Relaxed structures from a DFT study of an O vacancy near the interface of Hf0.5Zr0.5O2/SiO2 on Si(001)

They can include metastable forms and reference structures, such as a clean host or a free molecule. Learned potentials proposed many of the starting structures, and made any amorphous part.

A periodic cell (H4Hf17O129Si122Zr16, charge +2), relaxed in r2SCAN:
288
Lattice="10.8885 0 0 0 10.8885 0 1.0861 -0.355 38.0228" pbc="T T T"
O 2.895 2.689 0.134
O 8.365 8.065 0.214
Si 4.064 3.826 0.292
Si 9.491 9.238 0.291
Si 1.625 1.701 0.409
Si 2.041 7.022 0.392
Si 4.151 9.351 0.435
Si 7.238 6.932 0.514
Si 7.543 1.767 0.574
Si 9.22 3.541 0.613
Si 2.863 0.016 1.618
Si 0.281 8.116 1.562
Si 8.51 -0.014 1.73
Si 5.71 2.747 1.664
Si 3.062 5.425 1.732
Si 8.348 5.342 1.813
Si 5.674 8.154 1.765
Si 0.141 2.723 1.86
Si 4.314 1.334 2.987
Si 9.83 6.749 3.014
Si 1.58 9.49 3.016
Si 1.604 4.111 3.085
Si 4.386 6.754 3.146
Si 7.076 9.528 3.069
Si 9.828 1.25 3.205
Si 6.974 4.053 3.179
Si 5.672 -0.02 4.404
Si 2.974 2.691 4.392
Si 2.96 8.14 4.408
Si 8.45 8.118 4.388
Si 8.399 2.654 4.465
Si 0.261 5.441 4.459
Si 0.303 10.791 4.508
Si 5.692 5.416 4.553
Si 1.657 1.32 5.808
Si 7.035 1.301 5.809
Si 4.304 4.024 5.823
Si 9.79 4.038 5.801
Si 1.62 6.79 5.808
Si 7.109 6.782 5.826
Si 9.788 9.445 5.813
Si 4.337 9.488 5.789
Si 8.416 10.818 7.146
Si 3.001 -0.037 7.183
Si 0.273 2.672 7.162
Si 5.691 2.67 7.162
Si 2.967 5.413 7.161
Si 8.446 5.395 7.187
Si 0.254 8.106 7.186
Si 5.715 8.131 7.168
Si 9.773 1.3 8.503
Si 1.636 4.047 8.529
Si 7.057 4.021 8.521
Si 4.351 6.745 8.528
Si 1.622 9.47 8.524
Si 7.093 9.465 8.546
Si 4.377 1.311 8.551
Si 9.801 6.748 8.566
Si 5.756 -0.051 9.896
Si 11.114 -0.081 9.861
Si 8.401 2.644 9.879
Si 3.04 2.718 9.884
Si 5.711 5.376 9.897
Si 11.165 5.383 9.904
Si 2.998 8.118 9.885
Si 8.424 8.087 9.942
Si 1.636 1.311 11.105
Si 9.751 4.024 11.208
Si 4.416 9.457 11.223
Si 7.082 1.289 11.316
Si 4.418 4.032 11.338
Si 7.047 6.701 11.304
Si 1.644 6.751 11.254
Si 9.77 9.471 11.304
Si 3.049 0.018 12.432
Si 11.139 2.619 12.437
Si 3.042 5.445 12.636
Si 11.16 8.097 12.62
Si 8.376 -0.104 12.722
Si 8.423 5.331 12.662
Si 5.717 8.09 12.676
Si 5.782 2.643 12.751
Si 1.59 4.001 13.743
Si 1.777 9.501 13.756
Si 9.883 1.256 13.9
Si 4.333 1.249 13.995
Si 9.754 6.764 13.989
Si 4.317 6.805 14.131
Si 7.213 3.906 14.203
Si 7.018 9.425 14.167
Si 0.636 0.11 15.088
Si 2.654 2.456 15.099
Si 11.044 5.2 15.107
Si 5.998 5.609 15.279
Si 3.341 8.698 15.294
Si 5.139 10.333 15.302
Si 9.083 2.796 15.444
Si 8.212 7.812 15.474
O 1.609 1.316 15.659
O 10.076 4.042 15.83
O 7.068 6.69 15.873
H 0.952 5.923 16.125
O 3.046 3.298 16.476
O 11.128 10.16 16.455
H 5.443 -0.14 16.706
O 5.311 4.993 16.71
O 2.499 8.652 16.76
O 9.138 1.875 16.882
O 8.821 8.211 16.961
Si 1.206 9.341 17.472
Si 2.432 3.526 17.931
O 9.855 6.017 18.021
O 1.205 4.542 18.059
Si 5.092 4.748 18.218
Si 9.677 7.623 18.201
O 11.167 8.255 18.22
Si 9.282 2.054 18.462
O 2.017 2.133 18.578
O 1.727 10.39 18.604
O 9.74 3.52 18.817
O 3.729 4.181 18.755
Si 10.677 4.861 18.788
O 7.922 1.556 19.134
O 6.224 5.09 19.227
Si 1.553 0.86 19.414
O 10.668 1.149 19.584
O 8.925 7.915 19.627
O 6.513 10.244 19.984
O 10.909 5.22 20.32
Si 7.335 0.688 20.415
O 2.272 0.826 20.822
Si 6.453 5.124 20.895
O 8.749 0.259 21.121
Si 10.122 1.069 21.235
O 7.897 4.541 21.206
Si 9.177 8.123 21.223
O 6.355 6.685 21.312
Hf 5.951 8.842 21.29
O 6.608 1.559 21.532
O 5.248 4.2 21.465
O 10.369 9.088 21.539
O 3.261 5.847 21.655
O 10.07 2.575 21.828
O 4.091 8.313 21.76
Zr 9.831 4.637 21.869
O 7.815 8.637 22.034
O 2.798 3.253 22.133
O 9.335 6.726 22.075
Si 3.851 4.454 22.22
O 1.521 7.762 22.159
O 11.007 0.41 22.39
Si 3.002 7.276 22.362
O 5.454 10.298 22.57
Hf 2.957 1.188 22.701
Zr 0.676 9.295 23.141
O 11.345 4.926 23.212
O 2.572 10.088 23.207
Zr 7.593 6.765 23.355
Hf 6.492 0.98 23.492
O 4.731 1.95 23.581
O 1.549 1.936 23.8
O 6.456 5.125 23.779
O 8.388 2.006 23.913
O 3.812 4.682 23.868
O 8.882 4.966 23.932
O 3.344 7.315 24.025
O 5.86 7.722 23.989
Hf 10.403 1.626 24.113
Zr 4.396 9.343 24.175
Hf 1.845 3.942 24.291
O 11.484 7.91 24.707
O 10.654 -0.199 24.802
Zr 10.415 6.11 24.828
O 8.726 7.535 24.83
O 6.182 10.279 24.905
Zr 7.483 3.705 25.012
Hf 5.034 6.029 24.994
O 3.635 0.356 25.157
O 10.964 3.184 25.336
O 6.536 1.802 25.461
O 1.388 5.557 25.551
Zr 4.504 2.25 25.779
O 5.562 4.111 25.895
O 2.682 3.088 25.98
Hf 2.16 7.392 26.086
O 3.718 8.818 26.083
O 6.704 6.341 26.302
O 3.771 6.109 26.53
O 8.61 9.8 26.555
O 9.772 6.057 26.682
Zr 6.795 -0.219 26.8
O 1.44 0.838 26.935
O 7.978 3.799 26.906
Hf 8.289 7.648 26.861
O 1.262 9.169 26.941
Hf 10.512 10.478 26.873
O 9.901 1.518 27.048
Zr 3.001 10.517 27.01
Hf 0.914 2.772 27.266
O 4.734 0.919 27.377
O 6.521 8.832 27.61
Zr 6.478 4.97 27.898
O 1.917 6.945 28.114
O 9.934 7.979 28.126
O 7.272 1.192 28.179
O 10.356 3.975 28.261
Hf 8.855 2.549 28.437
O 4.898 3.675 28.409
O 2.226 3.82 28.404
Zr 3.35 5.522 28.563
O 7.985 6.236 28.582
Hf 9.915 5.902 28.864
O 5.211 6.436 28.887
O 10.592 10.391 28.932
O 2.745 9.752 28.995
Zr 11.692 8.552 29.087
Zr 5.605 1.931 29.248
O 0.89 1.923 29.405
O 7.283 3.522 29.433
Hf 5.782 8.355 29.47
O 5.428 10.499 29.682
O 3.726 1.537 29.922
O 11.07 6.947 30.199
O 9.227 1.916 30.317
Hf 2.346 2.99 30.291
O 2.948 5.111 30.45
O 7.383 8.205 30.464
Hf 3.647 10.403 30.606
Zr 10.871 0.534 30.681
O 9.528 4.725 30.807
O 4.435 8.506 30.97
O 11.721 9.396 30.993
O 5.818 2.571 31.297
Zr 7.899 3.292 31.486
O 1.963 0.901 31.659
O 1.029 3.729 31.702
Si 10.558 4.544 32.036
Si 7.703 8.437 32.034
O 3.471 3.376 32.166
O 7.066 4.995 32.156
O 2.393 7.244 32.334
O 9.165 7.881 32.303
Hf 11.151 7.896 32.268
O 9.863 0.179 32.383
O 7.458 9.996 32.359
Si 4.823 2.622 32.596
Zr 2.509 5.207 32.57
O 7.76 1.743 32.702
O 11.211 5.845 32.721
O 3.191 9.861 32.75
O 4.278 1.116 32.923
O 6.497 7.641 32.87
Si 8.377 0.288 33.01
O 4.728 5.983 33.05
Si 2.749 0.504 33.057
O 9.751 3.615 33.132
Hf 4.052 7.983 33.056
Si 6.377 5.986 33.202
O 5.438 3.329 33.928
O 11.192 8.746 34.044
O 1.935 0.802 34.38
O 2.435 5.234 34.519
O 8.228 0.084 34.623
O 7.192 5.86 34.605
Si 9.985 3.45 34.802
O 3.406 7.65 34.904
O 11.512 2.894 35.137
O 8.791 2.517 35.323
O 9.261 7.479 35.344
O 3.489 2.561 35.401
O 9.646 4.924 35.355
Si 1.962 1.969 35.523
Si 5.116 2.815 35.466
Si 10.753 8.155 35.478
O 6.199 1.587 35.612
Si 8.495 6.068 35.573
Si 2.446 6.485 35.552
Si 7.81 1.257 35.654
O 11.825 6.997 35.832
O 5.45 3.817 36.709
O 10.817 9.232 36.718
O 1.886 1.27 36.983
O 2.888 5.897 36.998
O 8.178 0.788 37.143
O 7.889 5.978 37.075
H 10.784 3.611 37.303
H 5.895 9.564 37.251
O 4.156 7.859 37.979

A periodic cell (H4Hf17O129Si122Zr16, charge +1, net moment 1 μB), relaxed in r2SCAN:
288
Lattice="10.8885 0 0 0 10.8885 0 1.0861 -0.355 38.0228" pbc="T T T"
O 2.89 2.692 0.14
O 8.36 8.069 0.216
Si 4.06 3.828 0.294
Si 9.488 9.241 0.288
Si 1.621 1.703 0.415
Si 2.038 7.025 0.393
Si 4.147 9.355 0.438
Si 7.234 6.936 0.516
Si 7.539 1.771 0.578
Si 9.217 3.545 0.616
Si 2.861 0.02 1.622
Si 0.278 8.12 1.562
Si 8.509 -0.01 1.731
Si 5.707 2.752 1.667
Si 3.059 5.43 1.734
Si 8.345 5.347 1.815
Si 5.671 8.159 1.767
Si 0.138 2.729 1.864
Si 4.311 1.339 2.99
Si 9.827 6.754 3.015
Si 1.576 9.494 3.018
Si 1.601 4.116 3.087
Si 4.383 6.759 3.148
Si 7.074 9.533 3.071
Si 9.825 1.255 3.207
Si 6.971 4.059 3.181
Si 5.67 -0.014 4.406
Si 2.972 2.697 4.395
Si 2.957 8.146 4.41
Si 8.448 8.124 4.39
Si 8.396 2.66 4.467
Si 0.259 5.447 4.461
Si 0.3 10.797 4.51
Si 5.689 5.422 4.556
Si 1.655 1.326 5.809
Si 7.032 1.308 5.811
Si 4.3 4.031 5.826
Si 9.787 4.044 5.803
Si 1.617 6.796 5.81
Si 7.106 6.789 5.828
Si 4.335 9.494 5.791
Si 9.785 9.452 5.816
Si 8.414 -0.063 7.148
Si 3 -0.03 7.184
Si 0.272 2.679 7.164
Si 5.688 2.677 7.164
Si 2.965 5.421 7.165
Si 8.444 5.402 7.189
Si 0.252 8.112 7.187
Si 5.713 8.138 7.17
Si 9.77 1.309 8.505
Si 7.053 4.029 8.523
Si 1.633 4.055 8.531
Si 4.35 6.752 8.531
Si 1.621 9.477 8.524
Si 7.091 9.473 8.548
Si 4.375 1.319 8.553
Si 9.799 6.756 8.568
Si 11.112 -0.073 9.859
Si 5.755 -0.041 9.899
Si 3.041 2.729 9.886
Si 8.397 2.654 9.881
Si 5.711 5.384 9.902
Si 11.161 5.391 9.907
Si 2.998 8.127 9.886
Si 8.42 8.093 9.944
Si 1.634 1.32 11.1
Si 9.74 4.038 11.212
Si 4.418 9.464 11.226
Si 7.077 1.302 11.32
Si 4.419 4.04 11.344
Si 7.047 6.708 11.311
Si 1.645 6.757 11.252
Si 9.766 9.48 11.302
Si 3.051 0.032 12.426
Si 11.132 2.628 12.427
Si 3.045 5.459 12.639
Si 11.159 8.105 12.611
Si 8.372 -0.095 12.72
Si 8.413 5.337 12.68
Si 5.713 8.092 12.682
Si 5.787 2.658 12.763
Si 1.586 4.007 13.724
Si 1.777 9.51 13.737
Si 9.876 1.272 13.894
Si 4.329 1.263 13.993
Si 9.758 6.778 13.988
Si 4.332 6.799 14.142
Si 7.189 3.937 14.233
Si 7.019 9.433 14.167
Si 0.633 0.118 15.066
Si 2.648 2.474 15.096
Si 11.051 5.207 15.098
Si 3.339 8.693 15.269
Si 5.131 10.339 15.291
Si 9.068 2.817 15.433
Si 5.959 5.607 15.385
Si 8.216 7.821 15.479
O 1.61 1.316 15.631
O 10.075 4.055 15.812
O 7.08 6.704 15.849
H 0.967 5.92 16.115
O 3.029 3.342 16.435
O 11.119 10.157 16.424
H 5.43 -0.137 16.696
O 2.486 8.648 16.723
O 5.273 5.091 16.775
O 9.135 1.897 16.868
O 8.826 8.213 16.969
Si 1.204 9.343 17.44
Si 2.508 3.575 17.938
O 9.887 6.019 18.011
Si 5.331 4.237 18.146
O 1.265 4.595 18.078
Si 9.691 7.619 18.201
O 11.171 8.272 18.214
Si 9.303 2.075 18.444
O 1.954 2.159 18.469
O 1.737 10.401 18.555
O 9.791 3.528 18.811
O 3.803 4.106 18.753
Si 10.729 4.876 18.78
O 7.97 1.554 19.143
O 6.236 5.063 19.214
Si 1.565 0.891 19.328
O 10.682 1.149 19.558
O 8.959 7.895 19.644
O 6.56 10.235 19.962
O 10.91 5.235 20.324
Si 7.371 0.681 20.405
O 2.32 0.863 20.72
Si 6.436 5.118 20.82
O 8.781 0.256 21.136
Si 10.16 1.06 21.203
Si 9.202 8.107 21.24
Hf 5.983 8.811 21.239
O 7.89 4.594 21.263
O 6.343 6.675 21.319
O 6.631 1.549 21.516
O 5.273 4.197 21.499
O 10.371 9.098 21.569
O 3.278 5.862 21.667
O 10.081 2.556 21.835
Zr 9.825 4.63 21.849
O 4.129 8.335 21.853
O 7.823 8.608 22.022
O 2.784 3.281 22.106
O 9.379 6.726 22.115
Si 3.864 4.459 22.207
O 1.552 7.789 22.151
O 11.107 0.427 22.331
Si 3.021 7.278 22.382
Hf 2.905 1.22 22.607
O 5.558 10.24 22.561
Zr 0.707 9.313 23.135
O 11.334 4.921 23.211
O 2.606 10.128 23.193
Zr 7.568 6.703 23.311
Hf 6.494 0.969 23.46
O 4.691 1.873 23.535
O 1.56 1.963 23.792
O 6.446 5.086 23.829
O 8.387 2 23.915
O 3.818 4.657 23.869
O 8.876 4.942 23.934
O 3.331 7.297 24.048
O 5.863 7.675 24.025
Hf 10.411 1.653 24.061
Zr 4.421 9.325 24.144
Hf 1.846 3.96 24.287
O 11.475 7.928 24.697
O 10.656 -0.167 24.774
Zr 10.396 6.126 24.795
O 8.684 7.505 24.814
O 6.173 10.274 24.911
Zr 7.482 3.687 25.029
Hf 5.029 6.008 25.022
O 3.638 0.331 25.207
O 10.955 3.164 25.333
O 6.511 1.801 25.428
O 1.363 5.563 25.542
Zr 4.475 2.217 25.734
O 5.551 4.09 25.947
O 2.671 3.092 25.981
Hf 2.151 7.391 26.08
O 3.717 8.802 26.076
O 6.677 6.339 26.344
O 3.745 6.091 26.544
O 8.618 9.794 26.537
O 9.758 6.058 26.662
Zr 6.808 -0.22 26.788
Hf 8.279 7.633 26.84
Hf 10.52 10.486 26.849
O 1.445 0.831 26.949
O 7.97 3.791 26.928
O 1.259 9.169 26.938
Zr 3.011 10.501 27.014
O 9.903 1.514 27.071
Hf 0.91 2.766 27.253
O 4.727 0.955 27.388
O 6.524 8.845 27.616
Zr 6.465 4.964 27.919
O 1.892 6.938 28.113
O 9.926 7.969 28.119
O 7.265 1.195 28.175
O 10.354 3.972 28.259
Hf 8.853 2.549 28.443
O 2.212 3.818 28.407
O 4.875 3.712 28.49
Zr 3.339 5.523 28.57
O 7.985 6.224 28.592
Hf 9.914 5.902 28.846
O 5.194 6.454 28.899
O 10.586 10.387 28.92
O 2.74 9.729 29.009
Zr 11.678 8.549 29.079
Zr 5.59 1.933 29.242
O 0.881 1.919 29.419
O 7.275 3.509 29.448
Hf 5.779 8.362 29.47
O 5.414 10.498 29.684
O 3.715 1.531 29.935
O 11.05 6.947 30.203
O 9.216 1.903 30.327
Hf 2.339 2.989 30.288
O 2.913 5.12 30.459
O 7.379 8.209 30.468
Hf 3.635 10.397 30.611
Zr 10.861 0.526 30.673
O 9.522 4.707 30.811
O 4.442 8.509 30.987
O 11.707 9.391 30.992
O 5.816 2.551 31.308
Zr 7.891 3.28 31.487
O 1.952 0.89 31.668
O 1.025 3.713 31.716
Si 10.554 4.532 32.037
Si 7.696 8.434 32.038
O 3.472 3.378 32.163
O 7.06 4.986 32.163
O 2.385 7.24 32.339
O 9.155 7.875 32.313
Hf 11.142 7.888 32.258
O 9.861 0.171 32.388
O 7.452 9.992 32.373
Si 4.816 2.615 32.599
Zr 2.499 5.202 32.569
O 7.76 1.74 32.719
O 11.205 5.836 32.719
O 3.183 9.855 32.763
O 4.263 1.116 32.942
O 6.492 7.635 32.875
Si 8.377 0.283 33.017
Si 2.737 0.497 33.064
O 9.748 3.61 33.143
O 4.723 5.979 33.056
Hf 4.046 7.979 33.054
Si 6.371 5.981 33.204
O 5.43 3.324 33.932
O 11.189 8.736 34.041
O 1.925 0.798 34.389
O 2.427 5.231 34.524
O 8.23 0.08 34.632
O 7.187 5.856 34.609
Si 9.98 3.448 34.808
O 3.401 7.649 34.91
O 11.507 2.892 35.148
O 8.787 2.516 35.336
O 9.256 7.477 35.349
O 3.483 2.557 35.411
O 9.641 4.922 35.364
Si 1.956 1.966 35.529
Si 5.111 2.811 35.468
Si 10.75 8.152 35.475
O 6.195 1.585 35.618
Si 8.49 6.066 35.575
Si 2.441 6.484 35.552
Si 7.806 1.255 35.658
O 11.82 6.996 35.841
O 5.445 3.815 36.711
O 10.811 9.233 36.715
O 1.881 1.268 36.991
O 2.885 5.897 37.001
O 8.171 0.787 37.149
O 7.883 5.981 37.079
H 10.783 3.616 37.308
H 5.891 9.568 37.252
O 4.153 7.863 37.981

A periodic cell (H4Hf17O129Si122Zr16, charge +2), relaxed in r2SCAN:
288
Lattice="10.8885 0 0 0 10.8885 0 1.0861 -0.355 38.0228" pbc="T T T"
O 2.805 2.785 0.201
O 8.276 8.167 0.242
Si 9.44 9.297 0.222
Si 4.005 3.886 0.257
Si 1.985 7.072 0.34
Si 1.555 1.763 0.398
Si 4.073 9.436 0.408
Si 7.491 1.831 0.536
Si 7.179 6.993 0.466
Si 9.158 3.625 0.583
Si 0.214 8.175 1.549
Si 2.795 0.094 1.633
Si 8.457 0.058 1.719
Si 5.647 2.812 1.659
Si 3 5.499 1.733
Si 5.601 8.228 1.738
Si 8.282 5.417 1.81
Si 0.059 2.801 1.859
Si 4.231 1.428 2.981
Si 9.744 6.841 2.998
Si 1.483 9.577 3.001
Si 6.994 9.615 3.037
Si 1.518 4.201 3.066
Si 4.298 6.857 3.13
Si 9.732 1.347 3.205
Si 6.881 4.15 3.161
Si 5.588 0.076 4.404
Si 2.883 2.787 4.404
Si 2.863 8.244 4.415
Si 8.358 8.214 4.393
Si 0.207 -0.005 4.516
Si 8.296 2.762 4.476
Si 0.166 5.535 4.463
Si 5.595 5.514 4.554
Si 1.547 1.428 5.81
Si 6.916 1.422 5.81
Si 4.195 4.14 5.825
Si 9.675 4.156 5.803
Si 1.508 6.903 5.804
Si 6.999 6.892 5.822
Si 4.229 9.608 5.784
Si 9.678 9.555 5.818
Si 2.89 0.079 7.208
Si 8.301 0.058 7.154
Si 5.566 2.788 7.194
Si 11.041 2.789 7.173
Si 2.848 5.528 7.175
Si 8.33 5.516 7.213
Si 11.032 8.221 7.211
Si 5.602 8.252 7.174
Si 9.646 1.43 8.513
Si 6.931 4.148 8.542
Si 1.487 4.184 8.532
Si 4.224 6.878 8.521
Si 1.498 9.603 8.547
Si 6.953 9.621 8.538
Si 4.225 1.452 8.587
Si 9.67 6.886 8.591
Si 5.623 0.096 9.932
Si 10.979 0.061 9.9
Si 8.28 2.771 9.918
Si 2.843 2.851 9.925
Si 5.569 5.516 9.912
Si 11.025 5.509 9.948
Si 2.879 8.245 9.909
Si 8.294 8.276 9.945
Si 1.424 1.475 11.192
Si 4.271 9.607 11.245
Si 9.612 4.149 11.262
Si 4.223 4.185 11.322
Si 1.505 6.898 11.272
Si 6.902 6.907 11.254
Si 9.617 9.652 11.349
Si 6.957 1.428 11.355
Si 2.875 0.162 12.467
Si 10.907 2.731 12.63
Si 8.259 5.553 12.611
Si 11.024 8.262 12.636
Si 5.589 2.808 12.708
Si 2.87 5.586 12.682
Si 5.6 8.257 12.697
Si 8.254 0.077 12.841
Si 1.444 4.124 13.822
Si 1.553 9.712 13.805
Si 4.205 1.381 13.976
Si 6.896 4.254 14.031
Si 9.648 6.893 13.965
Si 4.164 7.007 14.098
Si 9.575 1.479 14.225
Si 6.917 9.544 14.229
Si 2.577 2.591 15.161
Si 10.869 5.311 15.172
Si 0.457 0.286 15.281
Si 3.188 8.864 15.263
Si 5.016 10.484 15.309
Si 5.747 5.833 15.398
Si 8.472 3.266 15.484
Si 8.168 7.89 15.538
O 1.511 1.464 15.677
O 9.733 4.269 15.779
O 6.966 6.829 15.847
H 0.79 6.003 16.197
O 3.087 3.356 16.483
O 11.149 10.305 16.644
H 5.285 0.035 16.706
O 2.424 8.681 16.714
O 5.03 5.331 16.759
O 7.643 3.074 16.876
O 8.919 8.132 16.971
Si 1.275 9.445 17.608
O 0.946 3.93 17.928
Si 2.518 3.504 18
O 10.045 5.958 18.003
Si 9.803 7.548 18.227
Si 4.498 5.842 18.252
O 11.225 8.324 18.292
Si 7.763 3.197 18.509
O 2.055 10.402 18.636
O 2.78 2.096 18.726
Si 10.567 4.581 18.714
O 3.393 4.701 18.659
O 9.332 3.513 18.789
O 7.293 1.777 19.102
O 6.836 4.407 19.145
Si 2.169 0.853 19.571
O 9.005 7.743 19.628
O 0.651 1.307 19.913
O 6.729 10.143 19.955
O 10.985 4.905 20.221
O 9.152 0.41 20.319
Si 7.531 0.65 20.263
Si 6.626 4.929 20.711
O 3.04 0.561 20.881
Si 10.436 1.057 21.044
O 6.45 6.529 21.016
Si 9.28 7.979 21.216
Hf 6.072 8.708 21.163
O 5.363 4.095 21.328
O 7.981 4.556 21.498
O 10.424 8.996 21.507
O 3.341 5.692 21.648
O 7.144 1.229 21.702
O 10.145 2.439 21.905
Zr 9.995 4.484 21.858
O 4.245 8.161 21.858
O 7.881 8.446 21.989
O 9.528 6.603 22.078
O 1.635 7.661 22.09
O 2.964 3.086 22.157
Si 4.003 4.307 22.163
O 11.05 0.267 22.327
Si 3.093 7.121 22.343
O 5.565 10.155 22.536
Hf 3.247 1.01 22.813
Zr 0.775 9.19 23.087
O 11.492 4.827 23.17
Zr 7.69 6.468 23.206
O 2.673 9.918 23.247
Hf 6.669 0.755 23.561
O 5.009 1.878 23.585
O 1.683 1.787 23.74
O 3.969 4.53 23.829
O 6.575 4.905 23.83
O 5.966 7.464 23.911
Hf 10.529 1.496 23.976
O 8.51 1.852 24.024
O 9.025 4.767 23.952
O 3.408 7.133 24.016
Zr 4.547 9.095 24.056
Hf 1.98 3.785 24.221
O 11.558 7.783 24.652
Zr 10.513 5.979 24.779
O 8.74 7.314 24.753
O 10.747 10.573 24.757
O 6.282 10.046 24.913
Zr 7.633 3.523 25.02
Hf 5.142 5.86 24.98
O 3.76 0.316 25.058
O 11.087 3.047 25.271
O 1.48 5.426 25.52
O 6.671 1.588 25.564
Zr 4.637 2.151 25.772
O 2.8 2.976 25.944
O 5.692 3.965 25.936
Hf 2.242 7.273 26.014
O 3.792 8.712 25.993
O 6.746 6.242 26.342
O 3.859 5.989 26.516
O 8.698 9.674 26.509
O 9.852 5.953 26.648
Hf 8.358 7.515 26.78
Hf 10.596 10.385 26.804
Zr 6.899 10.568 26.785
O 1.524 0.741 26.894
O 8.073 3.689 26.936
O 1.337 9.067 26.877
Zr 3.091 10.415 26.888
O 9.991 1.419 27.063
Hf 0.988 2.677 27.181
O 4.785 0.8 27.373
O 6.595 8.733 27.613
Zr 6.551 4.861 27.896
O 1.973 6.835 28.068
O 10.02 7.876 28.075
O 7.351 1.063 28.228
O 10.447 3.873 28.247
Hf 8.939 2.447 28.426
O 4.962 3.569 28.434
O 2.296 3.709 28.373
Zr 3.412 5.422 28.513
O 8.074 6.123 28.569
Hf 10.002 5.817 28.8
O 5.266 6.337 28.898
O 2.835 9.647 28.896
O 10.668 10.291 28.898
Zr 0.885 8.464 29.011
Zr 5.663 1.809 29.242
O 0.953 1.819 29.41
O 7.345 3.405 29.443
Hf 5.827 8.267 29.434
O 5.454 10.408 29.701
O 3.777 1.446 29.944
O 11.123 6.891 30.182
O 9.298 1.831 30.335
Hf 2.396 2.907 30.258
O 2.959 5.05 30.424
O 7.427 8.154 30.445
Hf 3.64 10.302 30.546
Zr 10.928 0.443 30.638
O 9.579 4.64 30.789
O 0.976 9.324 30.943
O 4.457 8.415 30.952
O 5.88 2.472 31.312
Zr 7.956 3.211 31.45
O 2.014 0.835 31.669
O 1.083 3.654 31.7
Si 10.614 4.479 32.007
Si 7.752 8.38 32.007
O 3.527 3.326 32.141
O 7.117 4.917 32.148
Hf 11.204 7.831 32.179
O 2.432 7.188 32.324
O 9.214 7.825 32.284
O 9.925 0.071 32.375
O 7.503 9.929 32.382
Zr 2.553 5.15 32.512
Si 4.869 2.568 32.583
O 7.843 1.687 32.724
O 11.259 5.787 32.691
O 6.544 7.575 32.841
O 3.269 9.814 32.759
Si 8.445 0.22 32.998
O 4.316 1.1 33.023
O 4.767 5.923 33.028
Hf 4.105 7.932 32.996
Si 2.806 0.45 33.054
O 9.802 3.579 33.134
Si 6.413 5.923 33.159
O 5.461 3.317 33.919
O 11.241 8.691 33.991
O 1.97 0.758 34.381
O 2.454 5.196 34.501
O 8.277 0.049 34.633
O 7.216 5.814 34.587
Si 10.01 3.43 34.779
O 3.454 7.619 34.886
O 11.528 2.871 35.154
O 8.821 2.505 35.342
O 9.29 7.456 35.339
O 3.505 2.531 35.44
Si 5.126 2.798 35.431
O 9.668 4.898 35.368
Si 10.788 8.129 35.413
Si 1.974 1.941 35.49
Si 8.517 6.046 35.529
Si 2.474 6.467 35.491
Si 7.829 1.245 35.612
O 6.219 1.585 35.618
O 11.863 7 35.848
O 5.433 3.811 36.696
O 10.803 9.23 36.666
O 1.859 1.274 36.982
O 2.903 5.904 36.98
O 7.891 5.998 37.048
O 8.155 0.799 37.139
H 5.801 9.662 37.225
H 10.759 3.716 37.298
O 4.066 7.95 37.988
